Relaxed structures from a DFT study of Mg on Si's site next to Mg on Si's site in SiC (P63mc); 4H polytype

They can include metastable forms, forms that only their symmetry keeps from distorting, and reference structures, such as a clean host or a free molecule. Many lattices were held, and may come from another functional. Learned potentials proposed many of the starting structures, and made any amorphous part.

A supercell with the defect (48 C, 2 Mg and 46 Si atoms, charge -1, net moment 3 μB), relaxed in HSE06:
96
Lattice="9.2337 5.3311 0 -9.2337 5.3311 0 0 5.3311 10.0772" pbc="T T T"
Si 6.126 5.317 0.018
Si -4.605 8.002 0.002
Si 1.541 7.994 0.003
Si 0.041 10.6 0.004
C 1.774 2.798 1.787
C 0.016 10.486 1.816
C -6.159 5.327 1.89
C -0.009 5.331 1.893
C 3.095 5.341 1.886
C 6.154 5.334 1.903
C -3.106 5.36 1.893
C -4.594 8.007 1.892
C -1.55 7.976 1.889
C 1.545 7.967 1.895
C 4.581 7.996 1.893
C -1.739 2.779 2.017
Mg 0.01 1.765 2.475
Si -4.622 4.439 2.52
Si 4.62 4.442 2.527
Si 1.541 4.48 2.529
Si -6.119 7.095 2.528
Si -3.077 7.113 2.526
Si -0.004 7.107 2.518
Si 3.068 7.107 2.524
Si -1.521 9.759 2.504
Si 1.528 9.751 2.507
Si -1.574 4.489 2.554
Si 6.1 7.112 2.562
C 1.544 4.447 4.415
C -1.545 4.469 4.446
C -6.157 7.108 4.412
C -3.081 7.116 4.421
C -0.002 7.113 4.415
C 3.076 7.106 4.415
C 6.135 7.1 4.446
C -4.619 9.772 4.418
C -1.537 9.776 4.411
C 1.536 9.775 4.408
C 4.613 9.772 4.414
C -0.003 12.466 4.561
Si -3.089 5.339 5.04
Si 0.004 5.338 5.036
Si 3.08 5.333 5.043
Si -7.705 7.997 5.05
Si -4.623 7.998 5.041
Si -1.538 8.005 5.049
Si 1.539 8.001 5.031
Si 4.611 7.995 5.046
Si 7.694 8.002 5.044
Si -3.076 10.66 5.045
Si -0.001 10.687 5.035
Si 3.07 10.662 5.032
C 0.018 5.321 6.913
C -4.623 7.994 6.919
C 1.553 7.989 6.908
C 4.618 7.998 6.927
C -6.147 10.661 6.93
C -3.075 10.662 6.922
C -0.001 10.66 6.922
C 3.076 10.665 6.921
C 6.138 10.659 6.919
C -1.557 13.333 6.94
C 1.56 13.333 6.937
C -1.536 7.997 6.952
Si -1.536 6.191 7.518
Si 1.546 6.219 7.549
Si 3.085 8.89 7.545
Si 0.002 14.198 7.542
Si -6.153 8.888 7.573
Si -3.1 8.894 7.576
Si 0.034 8.897 7.565
Si 6.152 8.887 7.562
Si -1.538 11.548 7.556
Si -4.61 11.553 7.561
Si 1.535 11.554 7.558
Si 4.611 11.558 7.556
C -1.531 5.947 9.36
C 1.548 6.221 9.443
C 3.14 8.904 9.431
C -3.235 8.964 9.407
C 0.185 8.969 9.379
C 0.007 14.168 9.418
C -6.182 8.893 9.466
C 6.16 8.872 9.457
C -1.537 11.539 9.453
C -4.62 11.576 9.455
C 1.553 11.57 9.454
C 4.616 11.563 9.452
Mg -1.501 7.996 10.026
Si 1.584 8.024 10.01
Si -4.634 8.019 10.075
Si -6.149 10.667 10.075
Si -3.092 10.66 10.072
Si 0.021 10.656 10.063
Si 3.082 10.67 10.068
Si -1.532 13.313 10.072

A supercell with the defect (48 C, 2 Mg and 46 Si atoms, charge -1, net moment 3 μB), relaxed in PBEsol:
96
Lattice="9.2337 5.3311 0 -9.2337 5.3311 0 0 5.3311 10.0772" pbc="T T T"
Si -4.631 2.677 0.006
Si -6.156 5.336 0.003
Si -3.09 5.342 0.002
Si 6.152 5.319 0.002
Si -4.612 8.002 0.009
Si 1.541 7.994 0.008
C 1.726 2.767 1.811
C 0.006 10.456 1.815
C -6.156 5.331 1.892
C 0.001 5.333 1.893
C 3.098 5.349 1.886
C 6.154 5.328 1.897
C -3.098 5.357 1.893
C -4.59 8.002 1.895
C -1.546 7.968 1.889
C 1.547 7.967 1.895
C 4.586 7.998 1.895
C -1.727 2.769 2.003
Mg 0.019 1.769 2.476
Si -4.619 4.442 2.52
Si 4.619 4.441 2.521
Si -1.559 4.477 2.544
Si 1.555 4.452 2.512
Si -6.138 7.117 2.515
Si -3.078 7.113 2.528
Si 0 7.105 2.521
Si 3.074 7.105 2.525
Si 6.113 7.107 2.548
Si -1.538 9.753 2.512
Si 1.54 9.753 2.514
C 1.545 4.446 4.408
C -1.543 4.47 4.442
C -6.156 7.109 4.408
C -3.08 7.114 4.421
C -0.001 7.113 4.415
C 3.075 7.105 4.414
C 6.133 7.101 4.441
C -4.619 9.772 4.415
C -1.54 9.77 4.413
C 1.538 9.773 4.41
C 4.614 9.772 4.412
C -0.007 12.453 4.583
Si -3.088 5.339 5.041
Si 0.008 5.336 5.035
Si 3.079 5.331 5.04
Si -7.696 8 5.043
Si -4.623 7.997 5.037
Si 1.54 7.997 5.032
Si 4.609 7.997 5.045
Si 7.683 8.007 5.034
Si -3.079 10.661 5.041
Si -0.003 10.671 5.035
Si 3.073 10.666 5.031
Si -1.539 7.999 5.052
C 0.018 5.324 6.912
C -4.621 7.994 6.917
C 1.553 7.989 6.908
C 4.617 7.998 6.925
C -6.147 10.661 6.929
C -3.074 10.665 6.92
C -0.001 10.662 6.922
C 3.076 10.667 6.92
C 6.138 10.66 6.917
C -1.554 13.336 6.938
C 1.558 13.334 6.937
C -1.534 7.994 6.95
Si -1.538 6.187 7.547
Si 3.084 8.891 7.548
Si 0.002 14.207 7.544
Si 1.545 6.22 7.554
Si -6.149 8.889 7.571
Si -3.095 8.895 7.564
Si 0.032 8.894 7.561
Si 6.148 8.891 7.566
Si -4.612 11.554 7.561
Si -1.537 11.552 7.553
Si 1.537 11.554 7.557
Si 4.614 11.556 7.557
C -1.534 5.994 9.372
C 1.544 6.223 9.447
C 3.134 8.905 9.428
C -3.244 8.981 9.398
C 0.194 8.986 9.376
C -1.537 11.547 9.45
C 0.011 14.167 9.429
C -6.178 8.891 9.465
C 6.15 8.865 9.458
C -4.626 11.573 9.456
C 1.556 11.569 9.453
C 4.621 11.559 9.451
Mg -1.505 7.985 10.018
Si 1.582 8.022 10.055
Si 0.016 10.666 10.072
Si 3.086 10.667 10.073
Si -1.537 13.321 10.074
Si 0.01 15.959 10.062

A supercell with the defect (48 C, 2 Mg and 46 Si atoms, charge -1, net moment 3 μB), relaxed in RPBE:
96
Lattice="9.2337 5.3311 0 -9.2337 5.3311 0 0 5.3311 10.0772" pbc="T T T"
Si -4.631 2.679 0.005
Si -6.156 5.336 0.002
Si -3.091 5.34 0.001
Si 6.152 5.319 0.003
Si -4.611 8.002 0.008
Si 1.541 7.994 0.008
C 1.727 2.768 1.81
C 0.006 10.459 1.815
C -6.157 5.331 1.891
C 0 5.331 1.893
C 3.097 5.348 1.886
C 6.155 5.33 1.898
C -3.099 5.358 1.893
C -4.59 8.002 1.895
C -1.547 7.969 1.889
C 1.546 7.967 1.895
C 4.586 7.998 1.895
C -1.728 2.77 2.002
Mg 0.018 1.77 2.474
Si -4.619 4.443 2.52
Si 4.62 4.441 2.521
Si -1.561 4.477 2.545
Si 1.553 4.453 2.513
Si -6.137 7.116 2.515
Si -3.078 7.113 2.529
Si -0.001 7.104 2.521
Si 3.073 7.106 2.526
Si -1.538 9.754 2.512
Si 1.54 9.753 2.514
Si 6.112 7.109 2.55
C 1.545 4.445 4.408
C -1.543 4.47 4.442
C -6.156 7.109 4.408
C -3.08 7.114 4.421
C -0.001 7.113 4.415
C 3.076 7.105 4.414
C 6.133 7.101 4.442
C -4.618 9.772 4.415
C -1.54 9.771 4.413
C 1.538 9.773 4.409
C 4.614 9.772 4.412
C -0.007 12.453 4.58
Si -3.088 5.339 5.042
Si 0.008 5.337 5.035
Si 3.079 5.33 5.04
Si -7.696 8 5.043
Si -4.623 7.997 5.037
Si 1.54 7.998 5.031
Si 4.609 7.996 5.045
Si 7.684 8.007 5.034
Si -3.079 10.661 5.042
Si -0.003 10.672 5.035
Si 3.073 10.666 5.031
Si -1.539 7.999 5.053
C 0.018 5.324 6.912
C -4.621 7.994 6.917
C 1.554 7.989 6.907
C 4.617 7.998 6.926
C -6.147 10.661 6.929
C -3.074 10.665 6.921
C -0.001 10.661 6.922
C 3.076 10.667 6.92
C 6.139 10.66 6.917
C -1.554 13.336 6.938
C 1.558 13.334 6.937
C -1.534 7.994 6.952
Si -1.537 6.187 7.546
Si 3.085 8.891 7.548
Si 0.002 14.207 7.544
Si 1.546 6.22 7.553
Si -6.149 8.889 7.571
Si -3.095 8.894 7.567
Si 0.033 8.893 7.562
Si 6.149 8.891 7.566
Si -4.612 11.554 7.561
Si -1.537 11.552 7.554
Si 1.537 11.554 7.558
Si 4.614 11.557 7.557
C -1.533 5.993 9.371
C 1.544 6.224 9.446
C 3.134 8.905 9.428
C -3.242 8.978 9.401
C 0.192 8.983 9.376
C 0.011 14.167 9.429
C -6.179 8.891 9.464
C 6.151 8.866 9.458
C -1.538 11.545 9.45
C -4.626 11.573 9.455
C 1.555 11.569 9.453
C 4.621 11.56 9.451
Mg -1.503 7.985 10.018
Si 1.582 8.023 10.052
Si 0.016 10.664 10.072
Si 3.086 10.667 10.072
Si -1.538 13.319 10.074
Si 0.012 15.959 10.063

A supercell with the defect (48 C, 2 Mg and 46 Si atoms, charge -1, net moment 3 μB), relaxed in r2SCAN:
96
Lattice="9.2337 5.3311 0 -9.2337 5.3311 0 0 5.3311 10.0772" pbc="T T T"
Si -4.631 2.687 0
Si -6.152 5.336 -0.001
Si 6.142 5.321 0.008
Si -4.606 8.002 0.004
Si 1.541 7.994 0.005
Si 0.026 10.617 -0.001
C 1.754 2.786 1.796
C 0.015 10.481 1.816
C -6.157 5.329 1.89
C -0.006 5.331 1.894
C 3.096 5.341 1.885
C 6.156 5.333 1.898
C -3.103 5.358 1.893
C -4.593 8.005 1.892
C -1.548 7.976 1.889
C 1.545 7.967 1.895
C 4.583 7.996 1.893
C -1.733 2.776 2.007
Mg 0.011 1.77 2.475
Si -4.622 4.44 2.52
Si 4.623 4.441 2.523
Si 1.543 4.469 2.524
Si -6.128 7.103 2.524
Si -3.077 7.113 2.527
Si -0.003 7.105 2.519
Si 3.068 7.106 2.524
Si -1.524 9.761 2.507
Si 1.531 9.754 2.509
Si -1.571 4.482 2.553
Si 6.107 7.112 2.556
C 1.543 4.447 4.413
C -1.545 4.469 4.446
C -6.159 7.108 4.411
C -3.081 7.116 4.421
C -0.003 7.113 4.415
C 3.075 7.105 4.414
C 6.134 7.1 4.444
C -4.618 9.771 4.415
C -1.537 9.776 4.412
C 1.536 9.775 4.409
C 4.613 9.772 4.414
C -0.006 12.463 4.565
Si -3.09 5.34 5.042
Si 0.005 5.338 5.037
Si 3.081 5.33 5.04
Si -7.706 7.998 5.048
Si -4.625 7.997 5.039
Si 1.539 7.999 5.031
Si 4.61 7.994 5.044
Si 7.691 8.004 5.043
Si -3.077 10.66 5.043
Si -0.002 10.684 5.036
Si 3.07 10.663 5.032
Si -1.539 8.005 5.05
C 0.019 5.322 6.913
C -4.623 7.994 6.918
C 1.554 7.989 6.907
C 4.617 7.997 6.925
C -6.145 10.66 6.928
C -3.074 10.662 6.921
C -0.001 10.66 6.923
C 3.075 10.665 6.921
C 6.139 10.66 6.919
C -1.555 13.333 6.941
C 1.558 13.333 6.938
C -1.535 7.996 6.951
Si -1.534 6.189 7.534
Si 3.086 8.889 7.545
Si 0.002 14.202 7.546
Si 1.548 6.219 7.551
Si -6.151 8.886 7.571
Si -3.099 8.893 7.575
Si 0.035 8.893 7.565
Si 6.151 8.887 7.563
Si -1.538 11.548 7.557
Si -4.609 11.552 7.56
Si 1.535 11.553 7.558
Si 4.612 11.557 7.556
C -1.528 5.974 9.366
C 1.548 6.222 9.444
C 3.138 8.904 9.43
C -3.235 8.968 9.406
C 0.187 8.973 9.377
C 0.008 14.167 9.424
C -6.181 8.891 9.465
C 6.157 8.869 9.456
C -1.538 11.541 9.453
C -4.621 11.575 9.454
C 1.552 11.567 9.453
C 4.619 11.562 9.451
Mg -1.504 7.99 10.02
Si 1.582 8.024 10.028
Si -3.093 10.661 10.075
Si 0.017 10.656 10.068
Si 3.086 10.669 10.068
Si -1.535 13.314 10.074
